Relaxed structures from a DFT study of these cases:
- an O vacancy near the interface of amorphous SiO2 on amorphous InGaZnO4
- an O vacancy with added H near the interface of amorphous SiO2 on amorphous InGaZnO4

They can include metastable forms and reference structures, such as a clean host or a free molecule. Learned potentials proposed many of the starting structures, and made any amorphous part.

A periodic cell (Ga20HIn20O149Si35Zn20, charge +3), relaxed in r2SCAN:
245
Lattice="11 0 0 0 11 0 0 0 26.3236" pbc="T T T"
O 6.892 4.487 0.037
Si 9.374 10.058 0.131
O 4.731 10.207 0.128
O 7.68 9.906 0.279
O 6.734 1.816 0.448
Zn 8.884 2.06 0.413
Zn 0.438 5.726 0.493
O 1.557 7.393 0.543
O 9.848 0.498 0.571
O 4.664 3.672 0.617
O 2.115 2.426 0.703
Ga 6.278 0.067 0.758
O 9.535 5.997 0.928
O 2.082 10.319 0.859
In 5.391 5.733 0.962
O 6.521 7.486 1.17
O 10.074 8.969 1.15
In 8.555 7.586 1.657
Zn 2.979 3.78 1.91
Ga 0.914 8.656 1.87
O 9.087 3.193 1.991
O 1.039 4.633 2.123
In 1.865 0.936 2.175
O 5.999 10.705 2.55
O 4.182 5.346 2.689
Zn 4.559 9.281 2.692
Ga 10.676 3.512 2.786
O 2.722 8.369 2.861
Zn 7.789 2.395 3.058
O 0.044 7.417 3.138
O 5.94 2.68 3.189
O 0.657 10.149 3.197
O 0.455 1.957 3.374
O 3.101 2.442 3.425
O 3.458 10.835 3.392
O 8.164 8.52 3.48
O 6.895 5.446 3.622
Ga 5.416 4.353 3.734
Zn 0.837 5.773 3.725
Zn 3.605 6.907 3.83
Zn 7.484 10.27 3.754
O 8.522 0.886 4.071
In 5.005 1.062 4.054
Ga 2.199 9.731 4.164
O 10.309 4.441 4.43
Zn 6.763 7.287 4.407
O 5.082 8.192 4.397
In 10.547 0.492 4.575
In 9.821 7.883 4.714
O 2.257 6.044 5.017
Ga 2.411 2.03 5.102
In 8.32 4.873 5.148
O 1.558 0.398 5.437
O 4.637 4.479 5.406
O 6.47 10.811 5.443
O 7.127 3.233 5.608
O 8.27 6.855 5.59
O 2.368 8.873 5.731
O 4.102 1.641 5.869
O 9.758 9.712 5.854
H 8.799 9.802 5.972
In 7.825 1.385 6.239
O 1.707 3.385 6.229
Zn 10.726 3.483 6.225
Zn 5.415 9.221 6.179
O 9.973 1.677 6.266
Ga 3.015 4.779 6.273
O 10.953 7.054 6.335
Ga 1.792 7.323 6.503
Ga 5.558 3.512 6.739
O 9.273 4.596 7.157
O 6.217 7.845 7.328
In 2.043 10.319 7.29
O 3.083 6.279 7.434
O 6.031 1.82 7.593
O 4.256 10.066 7.561
Ga 4.435 0.91 7.653
O 3.823 3.735 7.789
O 6.327 4.87 7.798
Ga 10.05 6.19 7.768
Zn 10.421 8.969 7.823
Zn 4.998 6.52 7.957
O 1.425 8.383 8.155
O 2.672 1.104 8.256
Zn 10.266 1.354 8.298
O 0.187 10.655 8.291
O 8.385 2.065 8.371
Ga 2.243 2.871 8.444
O 9.122 7.674 8.434
Ga 7.882 4.006 8.544
O 0.419 2.912 8.813
O 0.514 5.659 8.776
Ga 7.302 7.869 8.798
Ga 6.763 1.512 9.463
In 2.211 6.849 9.481
O 4.251 7.697 9.519
O 7.034 9.495 9.606
O 5.022 0.736 9.714
Zn 4.817 4.029 9.666
O 8.977 4.957 9.778
In 4.81 9.645 9.813
O 6.635 3.351 9.915
Ga 10.755 4.265 9.928
O 3.094 3.039 10.168
Zn 0.954 9.785 10.151
O 6.635 6.687 10.261
O 3.731 5.512 10.492
O 2.839 10.185 10.778
O 10.38 10.716 10.77
O 7.725 0.931 10.925
In 3.179 1.186 11.031
O 1.379 8.056 11.034
In 8.458 9.969 11.079
Ga 8.106 5.969 11.17
Ga 4.917 6.839 11.211
O 9.905 2.853 11.37
O 0.684 5.04 11.353
Zn 2.531 4.306 11.526
O 9.129 7.399 11.662
Ga 10.664 1.181 11.894
In 7.812 2.817 11.871
O 1.367 1.83 12.028
O 4.875 8.631 11.974
O 5.754 2.618 12.35
In 0.207 7.011 12.386
O 7.555 4.818 12.468
Zn 10.846 4.002 12.787
In 2.787 9.039 12.773
O 7.692 9.602 12.94
O 4.636 5.866 13.002
O 3.674 1.156 13.07
O 9.954 0.199 13.349
O 2.54 4.286 13.447
O 2.262 6.988 13.364
Si 5.174 1.629 13.537
Ga 5.838 9.291 13.532
Zn 8.594 7.966 13.565
O 6.006 0.237 13.666
O 10.273 5.639 13.67
O 10.484 8.546 13.662
O 1.42 10.332 13.678
In 5.954 4.338 13.885
Si 3.204 5.75 13.873
Zn 7.95 0.314 13.995
O 8.293 2.249 13.995
In 2.03 2.119 14.074
Si 10.891 10.048 14.1
O 10.928 2.737 14.18
O 6.669 7.788 14.32
O 4.144 9.29 14.486
O 5.105 2.638 14.769
Si 9.52 2.683 15.009
Si 9.808 5.603 15.229
O 3.539 5.723 15.45
O 8.697 6.798 15.405
O 9.156 4.165 15.543
O 6.46 5.362 15.514
Si 7.031 6.827 15.595
O 10.432 10.198 15.657
O 2.121 2.149 16.043
O 0.098 5.835 16.139
Si 4.091 9.771 16.072
O 9.728 1.676 16.243
O 5.444 10.632 16.258
O 2.791 10.642 16.427
O 7.939 10.87 16.379
Si 9.549 0.119 16.647
Si 3.653 5.177 16.996
O 6.641 7.533 16.982
O 4.457 3.8 17.063
O 4.202 8.539 17.092
Si 6.557 0.242 17.239
Si 2.506 1.082 17.168
O 6.352 1.837 17.384
O 2.144 5.011 17.572
Si 0.637 5.587 17.638
O 4.5 6.18 17.944
Si 5.269 7.586 17.857
O 3.836 1.475 18.021
Si 5.013 2.589 17.952
O 1.3 0.946 18.23
O 9.938 10.822 18.166
O 0.635 7.049 18.326
O 10.631 4.599 18.444
O 6.537 10.572 18.712
Si 10.939 0.757 19.057
O 10.091 2.122 19.255
O 5.766 8.134 19.302
O 5.415 3.146 19.426
O 2.663 8.151 19.643
Si 10.36 3.636 19.718
Si 1.219 7.423 19.77
Si 5.918 9.65 19.895
O 4.399 10.022 20.341
O 3.153 4.024 20.4
O 0.27 0.078 20.473
O 0.22 8.437 20.534
O 0.675 3.557 20.637
O 1.41 6.069 20.624
Si 4.731 3.891 20.67
O 9.129 4.186 20.655
O 5.263 5.412 20.888
Si 3.38 8.897 20.897
Si 1.811 4.582 21.078
Si 0.644 9.78 21.346
O 6.775 9.772 21.256
O 2.222 9.671 21.721
O 4.09 7.732 21.803
O 4.969 3.057 22.04
Si 5.016 6.442 22.106
Si 8.837 3.99 22.232
O 7.55 3.067 22.505
O 6.485 6.971 22.499
O 1.952 4.627 22.686
O 10.853 9.854 22.736
O 6.09 0.849 22.825
Si 6.772 10.384 22.774
O 10.187 3.416 22.919
O 8.919 8.051 22.894
Si 6.128 2.443 22.974
O 8.565 5.408 23.064
O 8.345 10.624 23.128
Si 7.877 6.89 23.26
O 4.367 5.58 23.359
Si 9.46 9.501 23.416
Si 2.937 4.991 23.892
O 6.085 9.426 23.872
O 5.819 2.841 24.533
Si 10.581 3.37 24.484
O 0.741 2.278 24.762
O 2.994 3.62 24.797
O 2.317 6.24 24.751
O 7.597 6.916 24.882
O 9.732 9.465 25.006
O 10.888 4.838 25.146
O 2.823 8.998 25.103
O 2.974 0.826 25.163
O 9.115 3.08 25.186
Si 2.238 2.293 25.399
In 8.697 5.172 25.566
In 6.111 8.389 25.588
Si 2.738 7.474 25.707
Si 3.133 10.382 25.922
Si 5.963 3.148 26.105
O 4.293 7.176 26.168

A periodic cell (Ga20HIn20O149Si35Zn20, charge +3), relaxed in r2SCAN:
245
Lattice="11 0 0 0 11 0 0 0 26.3236" pbc="T T T"
O 6.909 4.481 0.036
Si 9.376 10.044 0.122
O 4.756 10.216 0.112
O 7.684 9.92 0.264
Zn 8.918 2.047 0.391
O 9.876 0.483 0.542
O 6.756 1.821 0.466
Zn 0.455 5.709 0.505
O 4.676 3.669 0.615
O 1.562 7.394 0.55
O 2.089 2.432 0.697
Ga 6.292 0.071 0.772
O 2.109 10.328 0.843
O 9.554 5.975 0.931
In 5.414 5.736 0.955
O 10.072 8.962 1.146
O 6.573 7.465 1.159
In 8.604 7.556 1.711
Zn 2.983 3.791 1.89
Ga 0.898 8.647 1.886
O 9.158 3.145 1.986
In 1.844 0.924 2.161
O 1.05 4.641 2.159
O 6.007 10.712 2.561
O 4.199 5.357 2.676
Zn 4.556 9.296 2.705
Ga 10.717 3.488 2.823
O 2.707 8.372 2.868
Zn 7.813 2.397 3.026
O 10.96 7.446 3.149
O 5.978 2.714 3.213
O 0.679 10.177 3.154
O 3.134 2.451 3.376
O 3.455 10.841 3.386
O 0.521 1.964 3.501
O 8.116 8.535 3.478
O 6.915 5.453 3.613
Ga 5.424 4.379 3.735
Zn 0.761 5.819 3.755
Zn 3.591 6.905 3.805
Zn 7.481 10.287 3.829
In 4.986 1.099 4.012
O 8.514 0.916 4.093
Ga 2.19 9.746 4.165
O 10.291 4.439 4.436
Zn 6.764 7.293 4.389
O 5.075 8.189 4.402
In 10.535 0.426 4.648
In 9.768 8.014 4.769
Ga 2.337 2.062 5.014
O 2.253 6.05 4.99
In 8.319 4.891 5.154
O 1.594 0.396 5.437
O 4.657 4.543 5.415
O 6.378 10.88 5.443
O 8.247 6.867 5.611
O 7.131 3.258 5.692
O 2.405 8.881 5.728
O 4.07 1.726 5.812
O 9.888 9.768 5.821
Zn 5.393 9.23 6.133
In 7.835 1.366 6.214
O 1.69 3.397 6.204
Zn 10.713 3.498 6.209
Ga 2.997 4.788 6.24
O 9.975 1.708 6.294
O 10.966 6.971 6.266
Ga 1.773 7.342 6.471
Ga 5.543 3.535 6.745
O 9.261 4.609 7.188
In 1.979 10.329 7.27
O 3.057 6.293 7.417
O 6.194 7.904 7.382
Ga 4.387 0.926 7.494
O 4.245 10.08 7.545
O 5.96 1.834 7.647
Zn 10.293 9.098 7.617
Ga 10.086 6.21 7.728
O 3.793 3.764 7.768
O 6.279 4.891 7.869
Zn 4.949 6.553 7.894
O 1.391 8.395 8.137
O 2.689 1.101 8.254
Zn 10.251 1.385 8.295
O 0.16 10.678 8.332
O 8.34 2.052 8.373
Ga 2.245 2.871 8.434
O 9.151 7.676 8.411
Ga 7.883 4.001 8.546
O 0.431 2.91 8.844
O 0.508 5.654 8.78
Ga 7.345 7.699 8.767
H 7.391 10.075 8.915
Ga 6.699 1.556 9.494
In 2.183 6.848 9.453
O 4.243 7.695 9.508
Zn 4.823 4.084 9.612
O 7.206 9.431 9.61
O 5.048 0.665 9.834
O 8.964 4.942 9.815
In 4.614 9.659 9.761
Ga 10.752 4.277 9.927
O 6.633 3.371 9.95
Zn 0.917 9.741 10.064
O 3.123 3.048 10.153
O 6.655 6.72 10.291
O 3.719 5.531 10.488
O 2.768 10.205 10.777
O 10.45 10.742 10.819
O 7.735 0.894 10.892
In 3.187 1.201 11.024
O 1.373 8.048 11.025
Ga 8.11 5.947 11.206
Ga 4.896 6.851 11.212
In 8.591 10.011 11.262
O 9.91 2.839 11.401
O 0.681 5.04 11.36
Zn 2.53 4.301 11.511
O 9.118 7.4 11.685
Ga 10.72 1.204 11.947
In 7.832 2.78 11.89
O 4.849 8.639 11.962
O 1.404 1.893 12.053
O 5.779 2.58 12.372
In 0.209 7.005 12.386
O 7.552 4.791 12.49
Zn 10.865 3.997 12.799
In 2.757 9.056 12.766
O 4.632 5.863 12.997
O 7.678 9.574 13.01
O 3.673 1.105 13.062
O 9.912 0.171 13.339
O 2.536 4.298 13.444
O 2.258 6.998 13.368
Si 5.161 1.595 13.54
Ga 5.81 9.264 13.538
Zn 8.582 7.922 13.599
O 5.999 0.213 13.7
O 10.275 5.633 13.675
O 10.473 8.539 13.665
O 1.395 10.343 13.677
In 5.93 4.311 13.876
Si 3.203 5.761 13.873
O 8.285 2.226 14.026
Zn 7.913 0.295 14.125
In 2.084 2.157 14.093
Si 10.874 10.041 14.105
O 10.928 2.702 14.174
O 6.621 7.737 14.311
O 4.121 9.28 14.487
O 5.02 2.626 14.752
Si 9.526 2.669 15.017
Si 9.803 5.596 15.231
O 3.539 5.723 15.45
O 8.671 6.776 15.393
O 9.171 4.152 15.549
O 6.453 5.313 15.516
Si 6.999 6.788 15.589
O 10.42 10.192 15.662
O 2.095 2.147 16.062
O 0.082 5.853 16.147
Si 4.079 9.759 16.073
O 9.737 1.672 16.259
O 5.441 10.607 16.265
O 2.786 10.641 16.424
O 7.934 10.879 16.365
Si 9.551 0.117 16.66
Si 3.642 5.172 16.997
O 6.62 7.505 16.972
O 4.444 3.793 17.063
O 4.187 8.525 17.09
Si 6.545 0.236 17.241
Si 2.495 1.073 17.177
O 6.336 1.831 17.37
O 2.131 5.004 17.561
Si 0.628 5.59 17.643
Si 5.255 7.576 17.859
O 3.828 1.466 18.025
Si 5.002 2.584 17.955
O 4.485 6.171 17.951
O 1.293 0.918 18.238
O 9.923 10.813 18.18
O 0.639 7.05 18.331
O 10.623 4.599 18.442
O 6.55 10.568 18.71
Si 10.932 0.746 19.071
O 10.095 2.118 19.254
O 5.77 8.132 19.293
O 5.415 3.136 19.425
O 2.671 8.158 19.639
Si 10.357 3.634 19.719
Si 1.234 7.42 19.773
Si 5.927 9.645 19.895
O 4.409 10.023 20.336
O 3.151 3.987 20.409
O 0.258 0.067 20.485
O 0.234 8.427 20.545
O 0.673 3.561 20.636
O 9.123 4.176 20.65
O 1.441 6.061 20.613
Si 4.731 3.877 20.676
O 5.246 5.406 20.878
Si 3.39 8.9 20.896
Si 1.818 4.573 21.083
O 6.788 9.766 21.25
Si 0.652 9.772 21.357
O 2.233 9.679 21.717
O 4.097 7.733 21.797
O 4.985 3.048 22.044
Si 5.018 6.437 22.101
Si 8.842 3.983 22.231
O 7.561 3.051 22.506
O 6.495 6.956 22.471
O 1.957 4.633 22.69
O 10.869 9.837 22.749
O 6.1 0.835 22.827
Si 6.788 10.372 22.773
O 10.198 3.417 22.909
O 8.923 8.042 22.872
Si 6.141 2.429 22.98
O 8.571 5.402 23.052
O 8.362 10.617 23.115
Si 7.881 6.882 23.245
O 4.372 5.578 23.356
Si 9.466 9.485 23.412
Si 2.942 4.996 23.898
O 6.111 9.4 23.861
O 5.834 2.825 24.539
Si 10.594 3.373 24.474
O 0.75 2.274 24.74
O 2.998 3.624 24.8
O 2.335 6.247 24.76
O 7.602 6.906 24.864
O 9.721 9.431 25.002
O 10.907 4.836 25.142
O 2.841 9 25.1
O 2.994 0.837 25.157
O 9.126 3.086 25.174
Si 2.24 2.293 25.394
In 8.71 5.178 25.564
In 6.146 8.397 25.603
Si 2.751 7.483 25.72
Si 3.156 10.388 25.913
Si 5.979 3.143 26.111
O 4.306 7.188 26.186

A periodic cell (Ga20HIn20O149Si35Zn20, charge +3), relaxed in r2SCAN:
245
Lattice="11 0 0 0 11 0 0 0 26.3236" pbc="T T T"
O 6.886 4.482 0.04
Si 9.371 10.05 0.131
O 4.75 10.215 0.099
O 7.678 9.896 0.264
Zn 8.887 2.061 0.427
O 6.738 1.812 0.451
Zn 0.426 5.723 0.511
O 1.547 7.398 0.542
O 9.843 0.493 0.561
O 4.659 3.662 0.613
O 2.099 2.426 0.715
Ga 6.29 0.06 0.77
In 5.369 5.733 0.93
O 9.524 6.001 0.933
O 2.106 10.329 0.855
O 6.5 7.481 1.158
O 10.059 8.966 1.165
In 8.53 7.582 1.662
Zn 2.981 3.777 1.912
Ga 0.91 8.653 1.879
O 9.114 3.177 2.014
O 1.039 4.629 2.143
In 1.868 0.925 2.189
O 6.03 10.691 2.559
O 4.197 5.345 2.684
Zn 4.604 9.268 2.728
Ga 10.704 3.476 2.816
O 2.756 8.358 2.861
Zn 7.812 2.384 3.089
O 5.961 2.693 3.192
O 0.033 7.44 3.159
O 0.709 10.154 3.169
O 3.12 2.447 3.422
O 3.491 10.834 3.396
O 0.48 1.935 3.451
O 8.105 8.492 3.48
Ga 5.436 4.365 3.725
O 6.917 5.457 3.665
Zn 0.802 5.793 3.731
Zn 3.615 6.895 3.828
Zn 7.506 10.261 3.824
O 8.534 0.887 4.098
In 5.028 1.068 4.054
Ga 2.231 9.723 4.157
O 10.326 4.431 4.449
O 5.097 8.165 4.438
Zn 6.79 7.277 4.49
In 10.563 0.417 4.641
In 9.792 8.008 4.713
O 2.246 6.042 5.022
Ga 2.422 2.035 5.09
In 8.336 4.864 5.157
O 1.622 0.393 5.45
O 4.662 4.507 5.405
O 6.401 10.845 5.427
O 7.167 3.197 5.629
O 8.34 6.844 5.653
O 2.449 8.877 5.727
O 9.871 9.756 5.789
O 4.135 1.709 5.878
In 7.862 1.313 6.234
Zn 10.739 3.443 6.193
Zn 5.413 9.231 6.173
O 9.998 1.666 6.307
O 1.725 3.38 6.251
Ga 3.03 4.774 6.259
O 10.962 7.123 6.359
Ga 1.829 7.342 6.483
Ga 5.574 3.479 6.709
O 9.298 4.579 7.165
O 6.239 7.822 7.318
In 2.078 10.332 7.286
O 3.091 6.272 7.429
Zn 10.489 9.083 7.494
Ga 4.446 0.926 7.638
O 6.053 1.804 7.612
O 4.283 10.079 7.579
Ga 10.115 6.151 7.685
O 3.844 3.747 7.793
O 6.346 4.855 7.774
Zn 5.007 6.472 7.896
O 1.462 8.399 8.132
O 2.693 1.117 8.264
Zn 10.279 1.356 8.316
O 0.227 10.662 8.339
O 8.393 2.067 8.401
Ga 2.248 2.883 8.423
Ga 7.885 3.985 8.539
O 9.15 7.639 8.621
O 0.432 2.923 8.829
O 0.496 5.694 8.809
Ga 7.171 7.863 8.865
Ga 6.745 1.537 9.465
In 2.235 6.877 9.459
O 4.294 7.7 9.5
H 9.446 7.566 9.567
O 7.018 9.497 9.64
O 5.011 0.752 9.744
Zn 4.803 4.036 9.655
O 8.964 4.934 9.791
In 4.771 9.67 9.82
O 6.621 3.373 9.93
Ga 10.747 4.263 9.933
Zn 0.925 9.788 10.102
O 3.084 3.055 10.165
O 6.621 6.663 10.296
O 3.705 5.531 10.492
O 2.817 10.191 10.778
O 10.366 10.734 10.786
O 7.683 0.957 10.942
In 3.161 1.197 11.015
O 1.364 8.063 11.007
In 8.439 10.039 11.093
Ga 8.092 5.918 11.186
Ga 4.894 6.84 11.219
O 9.889 2.852 11.389
O 0.668 5.034 11.365
Zn 2.515 4.311 11.521
O 9.172 7.376 11.503
Ga 10.663 1.189 11.915
In 7.8 2.821 11.893
O 1.363 1.84 12.038
O 4.852 8.63 11.972
O 5.743 2.631 12.381
In 0.227 7 12.373
O 7.554 4.818 12.514
Zn 10.821 4.008 12.795
In 2.773 9.059 12.761
O 7.681 9.585 12.933
O 4.627 5.861 13.002
O 3.662 1.135 13.059
O 9.926 0.196 13.356
O 2.529 4.294 13.446
O 2.256 6.996 13.354
Si 5.154 1.613 13.54
Zn 8.582 7.947 13.521
Ga 5.825 9.277 13.524
O 10.447 8.537 13.615
O 6.001 0.227 13.656
O 10.239 5.659 13.658
O 1.39 10.312 13.675
In 5.918 4.317 13.91
Si 3.195 5.756 13.87
Zn 7.932 0.303 14.035
O 8.277 2.243 14.012
In 2.038 2.139 14.075
Si 10.861 10.032 14.088
O 10.918 2.735 14.176
O 6.665 7.749 14.271
O 4.137 9.284 14.482
O 5.054 2.61 14.781
Si 9.514 2.677 15.012
Si 9.794 5.606 15.227
O 3.532 5.729 15.445
O 8.684 6.798 15.406
O 9.155 4.162 15.543
O 6.454 5.35 15.521
Si 7.018 6.819 15.577
O 10.401 10.162 15.647
O 2.096 2.167 16.045
O 0.089 5.835 16.131
Si 4.079 9.779 16.064
O 9.738 1.661 16.236
O 5.436 10.634 16.247
O 2.781 10.662 16.4
O 7.928 10.878 16.361
Si 9.543 0.106 16.64
O 6.608 7.558 16.94
Si 3.643 5.183 16.994
O 4.451 3.809 17.061
O 4.176 8.556 17.096
Si 6.545 0.247 17.231
Si 2.493 1.091 17.161
O 6.341 1.843 17.372
O 2.135 5.012 17.564
Si 0.626 5.586 17.634
Si 5.253 7.601 17.844
Si 5.003 2.593 17.949
O 4.491 6.192 17.934
O 3.825 1.481 18.011
O 1.29 0.936 18.223
O 9.928 10.812 18.159
O 0.627 7.048 18.32
O 10.623 4.596 18.439
O 6.532 10.577 18.701
Si 10.929 0.75 19.053
O 10.084 2.118 19.245
O 5.772 8.139 19.283
O 5.41 3.142 19.422
O 2.66 8.148 19.637
Si 10.352 3.631 19.716
Si 1.218 7.416 19.765
Si 5.918 9.652 19.887
O 4.399 10.018 20.332
O 3.144 4 20.396
O 0.257 0.068 20.466
O 0.219 8.426 20.534
O 0.668 3.55 20.632
O 1.415 6.057 20.607
Si 4.723 3.882 20.671
O 9.124 4.177 20.657
O 5.242 5.408 20.882
Si 3.378 8.895 20.891
Si 1.807 4.57 21.074
O 6.782 9.778 21.241
Si 0.639 9.773 21.343
O 2.219 9.673 21.71
O 4.087 7.731 21.796
O 4.97 3.05 22.04
Si 5.008 6.437 22.104
Si 8.836 3.986 22.237
O 7.549 3.06 22.506
O 6.483 6.957 22.482
O 1.949 4.624 22.68
O 10.85 9.844 22.733
O 6.092 0.842 22.824
Si 6.774 10.377 22.767
O 10.184 3.415 22.926
O 8.914 8.044 22.893
Si 6.128 2.436 22.977
O 8.561 5.404 23.063
O 8.346 10.615 23.13
Si 7.869 6.884 23.258
O 4.356 5.581 23.358
Si 9.459 9.491 23.42
O 6.084 9.404 23.845
Si 2.921 5.001 23.893
O 5.816 2.835 24.535
Si 10.576 3.371 24.493
O 2.296 6.262 24.731
O 0.736 2.278 24.768
O 2.975 3.639 24.811
O 7.581 6.91 24.877
O 9.738 9.45 25.008
O 2.819 9.011 25.096
O 2.982 0.843 25.164
O 9.11 3.082 25.195
O 10.884 4.838 25.155
Si 2.232 2.3 25.41
In 8.691 5.174 25.57
In 6.099 8.4 25.583
Si 2.722 7.488 25.697
Si 3.146 10.394 25.917
Si 5.964 3.138 26.109
O 4.277 7.177 26.148

A periodic cell (Ga20HIn20O149Si35Zn20, charge +3), relaxed in r2SCAN:
245
Lattice="11 0 0 0 11 0 0 0 26.3236" pbc="T T T"
O 6.906 4.479 0.011
Si 9.377 10.072 0.115
O 4.742 10.202 0.158
O 7.685 9.921 0.272
O 6.744 1.819 0.448
Zn 8.885 2.073 0.439
O 9.858 0.509 0.549
Zn 0.475 5.694 0.494
O 4.676 3.677 0.619
O 1.565 7.391 0.57
O 2.096 2.448 0.717
Ga 6.291 0.076 0.779
In 5.42 5.727 0.948
O 9.576 5.96 0.912
O 2.098 10.346 0.871
O 10.096 8.986 1.124
O 6.604 7.441 1.185
In 8.665 7.559 1.683
Zn 2.959 3.804 1.925
Ga 0.892 8.664 1.898
O 9.103 3.177 2.024
In 1.822 0.952 2.189
O 1.025 4.652 2.183
Zn 4.497 9.332 2.642
O 5.996 10.703 2.56
O 4.186 5.367 2.675
Ga 10.675 3.511 2.844
O 2.671 8.388 2.872
Zn 7.795 2.423 3.112
O 5.936 2.689 3.183
O 10.892 7.465 3.166
O 0.662 10.188 3.178
O 3.105 2.47 3.43
O 8.124 8.535 3.443
O 3.442 10.859 3.4
O 0.467 1.973 3.485
O 6.91 5.409 3.587
Ga 5.396 4.351 3.717
Zn 0.711 5.841 3.768
Zn 3.547 6.91 3.797
Zn 7.479 10.288 3.808
O 8.51 0.906 4.11
In 4.996 1.079 4.052
Zn 6.7 7.282 4.107
Ga 2.175 9.768 4.186
O 5.044 8.196 4.367
O 10.242 4.475 4.458
In 10.536 0.442 4.663
In 9.707 8.033 4.811
O 2.22 6.049 4.997
Ga 2.39 2.054 5.093
In 8.264 4.926 5.211
O 4.647 4.52 5.4
O 6.372 10.849 5.412
O 1.601 0.399 5.461
O 7.135 3.22 5.619
O 8.052 6.94 5.613
O 2.417 8.873 5.727
O 9.851 9.791 5.846
O 4.108 1.713 5.878
Zn 5.311 9.254 6.065
In 7.844 1.341 6.23
Zn 10.707 3.524 6.218
O 9.984 1.724 6.301
O 1.708 3.404 6.26
Ga 3.015 4.808 6.252
O 10.915 6.977 6.267
Ga 1.749 7.339 6.469
H 7.082 7.379 6.642
Ga 5.543 3.484 6.714
O 9.259 4.665 7.178
O 6.383 7.785 7.304
In 2.022 10.307 7.299
O 3.103 6.317 7.396
O 4.285 10.04 7.548
Ga 4.442 0.893 7.623
O 6.04 1.802 7.594
O 6.348 4.888 7.742
Zn 10.268 9.155 7.655
O 3.841 3.767 7.791
Ga 10.099 6.24 7.795
Zn 5.029 6.441 7.975
O 1.386 8.376 8.115
O 2.689 1.101 8.25
Zn 10.268 1.386 8.3
O 8.382 2.093 8.387
Ga 2.246 2.877 8.397
O 9.137 7.719 8.423
O 0.202 10.689 8.359
Ga 7.887 4.016 8.541
O 0.432 2.923 8.821
O 0.541 5.667 8.79
Ga 7.366 7.845 8.954
In 2.241 6.883 9.434
Ga 6.748 1.538 9.45
O 4.346 7.684 9.452
O 5.013 0.738 9.712
Zn 4.789 4.005 9.68
O 7.016 9.477 9.655
O 8.984 4.948 9.8
In 4.8 9.654 9.833
O 6.615 3.378 9.905
Ga 10.766 4.268 9.925
Zn 0.91 9.752 10.112
O 3.072 3.047 10.153
O 6.657 6.642 10.295
O 3.715 5.537 10.481
O 2.828 10.168 10.755
O 10.372 10.69 10.821
O 7.694 0.934 10.913
In 3.143 1.179 10.988
O 1.391 8.044 11.016
In 8.446 10.002 11.119
Ga 8.13 5.916 11.218
Ga 4.92 6.823 11.22
O 9.893 2.828 11.388
O 0.668 5.029 11.366
Zn 2.514 4.314 11.511
O 9.128 7.372 11.668
Ga 10.662 1.167 11.922
In 7.811 2.789 11.891
O 1.361 1.826 12.024
O 4.863 8.613 11.959
O 5.75 2.611 12.351
In 0.214 7.001 12.376
O 7.561 4.781 12.508
Zn 10.829 3.987 12.79
In 2.772 9.042 12.76
O 3.665 1.125 13.027
O 4.641 5.847 12.993
O 7.689 9.585 12.97
O 9.937 0.188 13.378
O 2.543 4.279 13.435
O 2.267 6.983 13.353
Si 5.154 1.603 13.513
Ga 5.831 9.268 13.53
Zn 8.598 7.945 13.569
O 5.997 0.219 13.651
O 10.277 5.631 13.673
O 10.488 8.533 13.66
O 1.411 10.328 13.678
In 5.934 4.303 13.901
Si 3.205 5.742 13.863
O 8.28 2.228 14.019
Zn 7.929 0.292 14.065
In 2.043 2.112 14.06
Si 10.886 10.035 14.109
O 10.925 2.716 14.177
O 6.65 7.748 14.3
O 4.138 9.277 14.475
O 5.053 2.602 14.754
Si 9.522 2.666 15.014
Si 9.807 5.591 15.229
O 3.542 5.713 15.439
O 8.687 6.78 15.395
O 9.163 4.15 15.546
O 6.457 5.332 15.52
Si 7.019 6.802 15.584
O 10.436 10.173 15.671
O 2.115 2.142 16.03
O 0.089 5.833 16.145
Si 4.09 9.759 16.061
O 9.739 1.661 16.249
O 5.45 10.611 16.248
O 2.794 10.636 16.411
O 7.941 10.867 16.366
Si 9.556 0.106 16.653
Si 3.651 5.167 16.988
O 6.631 7.522 16.964
O 4.455 3.79 17.051
O 4.194 8.528 17.083
Si 6.554 0.231 17.234
Si 2.502 1.074 17.155
O 6.344 1.826 17.374
O 2.142 5 17.561
Si 0.636 5.581 17.641
Si 5.264 7.577 17.848
Si 5.006 2.58 17.946
O 4.498 6.17 17.936
O 3.829 1.467 18.012
O 1.293 0.929 18.211
O 9.928 10.814 18.177
O 0.643 7.044 18.324
O 10.637 4.595 18.454
O 6.544 10.562 18.705
Si 10.942 0.75 19.058
O 10.103 2.119 19.257
O 5.769 8.125 19.289
O 5.407 3.139 19.418
O 2.671 8.139 19.642
Si 10.367 3.631 19.729
Si 1.225 7.418 19.769
Si 5.921 9.639 19.889
O 4.401 10.014 20.328
O 3.152 4.02 20.409
O 0.286 0.075 20.471
O 0.228 8.436 20.529
O 1.409 6.065 20.625
O 0.679 3.556 20.653
Si 4.731 3.883 20.67
O 9.131 4.173 20.662
O 5.266 5.403 20.887
Si 3.389 8.887 20.894
Si 1.814 4.583 21.091
Si 0.656 9.776 21.344
O 6.77 9.756 21.254
O 2.233 9.663 21.719
O 4.105 7.727 21.799
O 4.976 3.044 22.035
Si 5.027 6.434 22.107
Si 8.844 3.976 22.241
O 7.553 3.057 22.515
O 6.501 6.958 22.488
O 1.961 4.646 22.699
O 10.865 9.849 22.733
O 6.091 0.834 22.822
Si 6.778 10.371 22.773
O 10.192 3.398 22.924
O 8.931 8.044 22.878
Si 6.129 2.429 22.975
O 8.579 5.399 23.068
O 8.355 10.62 23.098
Si 7.89 6.885 23.254
O 4.38 5.578 23.363
Si 9.465 9.498 23.401
Si 2.948 4.999 23.907
O 6.113 9.411 23.883
O 5.811 2.824 24.532
Si 10.6 3.355 24.487
O 0.761 2.26 24.755
O 2.999 3.627 24.809
O 2.351 6.248 24.781
O 7.617 6.914 24.876
O 9.72 9.465 24.992
O 10.925 4.822 25.138
O 2.832 9.007 25.127
O 3.006 0.843 25.186
O 9.137 3.075 25.198
Si 2.248 2.299 25.412
In 8.718 5.167 25.551
In 6.166 8.396 25.621
Si 2.756 7.487 25.741
Si 3.148 10.394 25.942
Si 5.969 3.143 26.101
O 4.316 7.206 26.212
